Relaxed structures from a DFT study of anatase TiO2 with 1 Sn for Ti in 8 formula units; (101) film at 0% biaxial strain

They can include metastable forms, forms that only their symmetry keeps from distorting, and reference structures, such as a clean host or a free molecule. Many lattices were held, and may come from another functional. Learned potentials proposed many of the starting structures, and made any amorphous part.

A crystal, started in the anatase structure (SnTi7O16), relaxed in PBEsol while clamped as a (101) film:
{"group": "Cm", "cell": {"a": 7.574, "b": 7.574, "c": 9.752, "beta": 90.0}, "sites": [["O", "2a", 0.2414, 0.5, 0.5515], ["O", "2a", 0.2493, 0.5, 0.9582], ["O", "2a", 0.2501, 0, 0.9582], ["O", "2a", 0.2578, 0, 0.5515], ["O", "2a", 0.4996, 0.5, 0.7125], ["O", "2a", 0.4996, 0, 0.7095], ["O", "2a", 0.4996, 0.5, 0.2855], ["O", "2a", 0.4997, 0, 0.2885], ["O", "4b", 0.2496, 0.25, 0.7967], ["O", "4b", 0.2497, 0.25, 0.2013], ["O", "4b", 0.4996, 0.2418, 0.4465], ["O", "4b", 0.4996, 0.2496, 0.0398], ["Sn", "2a", 0.4996, 0.5, 0.499], ["Ti", "2a", 0.2463, 0.5, 0.756], ["Ti", "2a", 0.2529, 0, 0.756], ["Ti", "2a", 0.4996, 0, 0.499], ["Ti", "4b", 0.2496, 0.25, 0.999], ["Ti", "4b", 0.4997, 0.2467, 0.242]]}

A crystal, started in the anatase structure (SnTi7O16), relaxed in r2SCAN+rVV10 while clamped as a (101) film:
{"group": "P-42m", "cell": {"a": 5.363, "c": 9.702}, "sites": [["O", "2g", 0, 0, 0.2139], ["O", "2h", 0.5, 0.5, 0.2109], ["O", "4m", 0, 0.5, 0.2966], ["O", "4n", 0.2504, 0.2504, 0.4596], ["O", "4n", 0.2575, 0.2575, 0.0508], ["Sn", "1a", 0, 0, 0], ["Ti", "1d", 0.5, 0.5, 0], ["Ti", "2f", 0, 0.5, 0.5], ["Ti", "4n", 0.2531, 0.2531, 0.2563]]}

A crystal, started in the anatase structure (SnTi7O16), relaxed in LDA while clamped as a (101) film:
{"group": "Cm", "cell": {"a": 7.516, "b": 7.516, "c": 9.668, "beta": 90.0}, "sites": [["O", "2a", 0.2415, 0.5, 0.5513], ["O", "2a", 0.2492, 0.5, 0.9587], ["O", "2a", 0.25, 0, 0.9587], ["O", "2a", 0.2577, 0, 0.5513], ["O", "2a", 0.4996, 0.5, 0.7131], ["O", "2a", 0.4996, 0, 0.7095], ["O", "2a", 0.4997, 0.5, 0.2849], ["O", "2a", 0.4997, 0, 0.2885], ["O", "4b", 0.2496, 0.25, 0.7964], ["O", "4b", 0.2496, 0.25, 0.2016], ["O", "4b", 0.4996, 0.2419, 0.4467], ["O", "4b", 0.4996, 0.2496, 0.0393], ["Sn", "2a", 0.4996, 0.5, 0.499], ["Ti", "2a", 0.2465, 0.5, 0.7561], ["Ti", "2a", 0.2528, 0, 0.7561], ["Ti", "2a", 0.4996, 0, 0.499], ["Ti", "4b", 0.2496, 0.25, 0.999], ["Ti", "4b", 0.4997, 0.2468, 0.2419]]}
